Relaxed point defects in WSiCo (Ama2)

Each is one defect in a periodic cell, named by the atoms that it adds and removes. Nearby atoms may have rearranged, and its site needn't be the most stable one. Unless it was free, the lattice is the bulk crystal's, which may come from another functional.

One W vacancy (Co32Si32W31, net moment 2.6 μB), relaxed in r2SCAN:
95
Lattice="7.5581 -8.1282 0 -7.5581 0 -9.3588 -15.1161 16.2564 -18.7177" pbc="T T T"
Si -15.113 8.162 -27.954
W -15.615 9.465 -25.714
Si -18.886 12.192 -25.641
Co -17.014 11.464 -24.59
Co -13.224 6.841 -23.467
W -14.636 10.831 -23.37
W -18.41 13.539 -23.374
Si -15.104 8.13 -23.306
Si -11.348 8.132 -23.301
Si -17.002 11.417 -22.332
Co -13.233 8.845 -22.232
Co -13.228 10.896 -21.106
Co -17.002 13.488 -21.119
W -11.825 6.781 -21.034
W -15.607 9.466 -21.032
W -10.855 9.467 -21.036
Si -15.114 12.195 -20.946
Si -9.441 7.346 -19.986
Si -13.225 8.901 -19.986
Co -9.454 3.34 -19.916
Co -13.229 12.93 -19.906
Co -13.22 6.819 -18.767
Co -9.425 9.425 -18.776
W -10.842 5.409 -18.7
W -8.045 5.412 -18.689
W -14.626 10.852 -18.69
W -11.828 10.851 -18.691
Si -11.332 8.132 -18.611
Si -9.448 3.292 -17.656
Co -9.452 7.4 -17.566
Co -13.226 8.851 -17.572
Si -13.225 12.977 -17.649
Co -9.477 5.345 -16.44
W -11.826 6.775 -16.356
W -7.064 6.799 -16.353
W -10.846 9.469 -16.357
Co -13.227 10.892 -16.435
W -8.039 1.337 -16.348
Si -7.557 4.072 -16.269
Si -5.664 0.771 -15.311
Si -9.45 7.34 -15.31
Co -9.433 3.333 -15.226
Co -5.662 4.792 -15.235
Co -5.666 -1.333 -14.105
Co -9.449 9.426 -14.091
W -7.066 2.718 -14.013
W -4.273 2.721 -14.01
W -10.851 5.388 -14.029
W -8.042 5.409 -14.01
Si -3.78 -0.011 -13.926
Si -9.43 3.301 -12.964
Si -5.684 4.841 -12.968
Co -5.673 0.707 -12.901
Co -9.447 7.4 -12.894
Co -9.443 5.358 -11.759
W -4.269 -1.343 -11.673
W -8.07 1.343 -11.68
W -3.297 1.352 -11.663
Co -5.67 2.742 -11.741
W -7.068 6.778 -11.673
Si -3.776 -4.064 -11.583
Si -3.782 4.063 -11.601
Si -7.544 4.024 -11.523
Co -1.886 -4.792 -10.553
Si -1.889 -0.779 -10.633
Si -5.689 0.787 -10.628
Co -5.657 4.772 -10.534
Co -5.673 -1.274 -9.402
Co -1.893 1.3 -9.414
W -3.287 -2.721 -9.333
W -0.491 -2.702 -9.34
Si 0.002 -0.003 -9.252
W -4.286 2.703 -9.335
Co -7.093 2.785 -9.27
Si -3.786 0.003 -9.245
Si -1.856 -4.845 -8.312
Si -5.678 4.824 -8.284
Co -1.89 -0.723 -8.212
Co -5.67 0.829 -8.22
Co -1.856 -2.779 -7.085
W 0.492 -1.354 -6.998
W -4.272 -1.324 -6.993
W -3.275 1.354 -6.996
Si 0.043 -4.144 -6.927
Si -3.824 3.966 -6.936
Si 1.895 -7.179 -5.992
Si -1.889 -0.785 -5.952
Co 1.893 -3.405 -5.935
W -0.481 -2.733 -4.67
Co -1.882 1.302 -4.719
W 3.311 -5.425 -4.639
Si 0.004 -0.012 -4.577
Si 1.891 -3.315 -3.637
Co -1.886 -0.728 -3.534
W 0.494 -1.339 -2.318

One Co vacancy (Co31Si32W32), relaxed in r2SCAN:
95
Lattice="7.5581 -8.1282 0 -7.5581 0 -9.3588 -15.1161 16.2564 -18.7177" pbc="T T T"
Si -15.118 8.136 -27.968
W -15.603 9.477 -25.711
Si -13.227 8.917 -24.673
Co -17.008 11.467 -24.593
Co -13.227 6.818 -23.458
W -14.629 10.853 -23.375
W -18.41 13.545 -23.359
Si -11.34 8.125 -23.289
Co -13.227 8.859 -22.272
Si -17.009 11.417 -22.33
Co -13.227 10.871 -21.099
Co -16.996 13.491 -21.113
W -11.83 6.792 -21.017
W -15.609 9.47 -21.043
W -10.844 9.47 -21.043
Si -11.34 4.076 -20.936
Si -15.115 12.184 -20.947
Si -9.444 7.356 -19.992
Si -13.227 8.858 -19.991
Co -9.45 3.34 -19.907
Co -13.227 12.913 -19.913
Co -9.477 9.414 -18.78
W -10.838 5.42 -18.695
W -8.042 5.4 -18.689
W -14.622 10.834 -18.695
W -11.831 10.834 -18.695
Si -11.377 8.041 -18.623
Si -9.444 3.28 -17.65
Si -13.227 12.962 -17.651
Co -9.432 7.401 -17.562
Co -13.227 8.794 -17.619
W -8.041 1.331 -16.367
Co -9.446 5.366 -16.425
W -7.065 6.783 -16.354
W -10.854 9.459 -16.367
Co -13.227 10.869 -16.441
Si -7.556 4.056 -16.269
W -11.812 6.772 -16.339
Si -11.339 12.185 -16.269
Si -5.669 0.755 -15.333
Si -9.445 7.356 -15.308
Co -9.445 3.338 -15.234
Co -5.669 4.774 -15.236
Co -5.669 -1.299 -14.084
Co -9.45 9.427 -14.099
W -7.066 2.722 -14.015
W -4.271 2.722 -14.015
W -10.846 5.405 -14.015
W -8.043 5.416 -14
Si -7.555 0.003 -13.929
Si -3.782 0.003 -13.929
Si -7.555 8.125 -13.93
Si -9.444 3.289 -12.972
Si -5.669 4.839 -12.971
Co -5.669 0.734 -12.889
Co -9.453 7.406 -12.896
Co -9.457 5.363 -11.754
W -4.271 -1.342 -11.673
W -8.047 1.345 -11.672
W -3.29 1.345 -11.672
Co -5.669 2.777 -11.744
W -7.066 6.792 -11.658
Si -7.555 4.076 -11.577
Si -1.893 -0.772 -10.634
Si -5.669 0.779 -10.63
Co -1.887 -4.788 -10.548
Co -5.669 4.843 -10.538
Co -5.669 -1.3 -9.417
Co -1.86 1.286 -9.421
W -3.295 -2.728 -9.33
W -0.499 -2.708 -9.336
Si 0.039 -0.087 -9.264
Si -3.777 0.007 -9.25
W -7.064 2.734 -9.332
W -4.273 2.734 -9.332
Si -1.893 -4.848 -8.291
Si -5.669 5.014 -8.326
Co -1.905 -0.727 -8.204
Co -5.669 0.726 -8.213
Co -1.891 -2.763 -7.067
Co -5.669 2.781 -7.093
W 0.474 -1.357 -6.98
W -4.272 -1.345 -6.995
W -3.292 1.348 -6.993
Si 0.01 -4.06 -6.929
Si -3.789 4.068 -6.929
Co 1.89 -3.345 -5.857
Si -1.892 -0.772 -5.949
W 3.292 -5.403 -4.657
W -0.491 -2.724 -4.657
Co -1.887 1.299 -4.74
Si 1.89 -3.296 -3.609
Co -1.884 -0.723 -3.537
W 0.492 -1.342 -2.314
Si 3.778 -4.072 -2.23

One Si vacancy (Co32Si31W32), relaxed in r2SCAN:
95
Lattice="7.5581 -8.1282 0 -7.5581 0 -9.3588 -15.1161 16.2564 -18.7177" pbc="T T T"
Si -15.117 8.133 -27.97
W -15.602 9.471 -25.709
Si -18.882 12.187 -25.629
Si -13.227 8.89 -24.666
Co -16.949 11.482 -24.613
Co -13.227 6.821 -23.45
W -14.627 10.854 -23.385
W -18.406 13.531 -23.368
Si -11.335 8.128 -23.288
Si -17.008 11.424 -22.338
Co -13.227 8.848 -22.249
Co -13.227 10.881 -21.111
Co -17.004 13.496 -21.114
W -11.831 6.787 -21.026
W -15.604 9.466 -21.033
W -10.849 9.466 -21.033
Si -15.117 12.187 -20.954
Si -9.453 7.35 -19.986
Si -13.227 8.883 -19.978
Co -9.445 3.338 -19.917
Co -13.227 12.912 -19.914
Co -9.452 9.433 -18.776
W -10.886 5.413 -18.691
W -8.058 5.404 -18.693
Co -13.227 6.778 -18.722
W -14.628 10.85 -18.696
W -11.825 10.85 -18.696
Si -11.344 8.118 -18.603
Si -9.476 3.297 -17.647
Co -9.444 7.414 -17.569
Co -13.227 8.857 -17.566
Si -13.227 12.963 -17.65
W -8.053 1.349 -16.357
Co -9.445 5.373 -16.434
W -11.851 6.788 -16.359
W -7.071 6.783 -16.353
W -10.842 9.477 -16.357
Co -13.227 10.897 -16.434
Si -7.571 4.059 -16.27
Si -5.669 0.782 -15.31
Co -9.504 3.354 -15.254
Si -9.455 7.351 -15.315
Co -5.669 4.783 -15.225
Co -5.669 -1.294 -14.077
Co -9.449 9.439 -14.094
W -7.072 2.728 -14.016
W -4.265 2.728 -14.016
W -10.85 5.399 -14.028
W -8.047 5.403 -14.009
Si -7.557 0.001 -13.938
Si -3.78 0.001 -13.938
Si -7.56 8.128 -13.93
Si -9.445 3.296 -12.98
Co -5.669 0.729 -12.891
Si -5.669 4.838 -12.947
Co -9.451 7.406 -12.895
Co -5.669 2.76 -11.751
Co -9.449 5.368 -11.755
W -4.268 -1.342 -11.675
W -8.053 1.34 -11.676
W -3.284 1.34 -11.676
W -7.065 6.787 -11.667
Si -7.551 4.065 -11.569
Si -3.786 4.065 -11.569
Co -1.892 -4.791 -10.558
Si -1.884 -0.778 -10.627
Si -5.669 0.772 -10.631
Co -5.669 4.777 -10.488
Co -5.669 -1.314 -9.418
Co -1.885 1.305 -9.417
W -3.279 -2.724 -9.334
W -0.451 -2.715 -9.332
Si -3.778 0.005 -9.252
W -7.039 2.735 -9.322
W -4.298 2.735 -9.322
Si 0.007 -0.011 -9.244
Si -1.861 -4.831 -8.288
Co -1.893 -0.714 -8.211
Co -5.669 0.7 -8.213
Co -1.892 -2.755 -7.075
Si 0.133 -3.989 -7.043
W -4.267 -1.345 -6.994
W 0.514 -1.34 -7
W -3.293 1.343 -6.991
Co -5.669 2.712 -7.04
Si -3.912 4.14 -7.043
Si -1.882 -0.777 -5.956
Co 1.89 -3.347 -5.823
W 3.29 -5.402 -4.668
W -0.487 -2.729 -4.669
Co -1.889 1.311 -4.735
Si 1.89 -3.289 -3.603
Co -1.886 -0.722 -3.536
W 0.489 -1.342 -2.317
Si 3.78 -4.069 -2.236
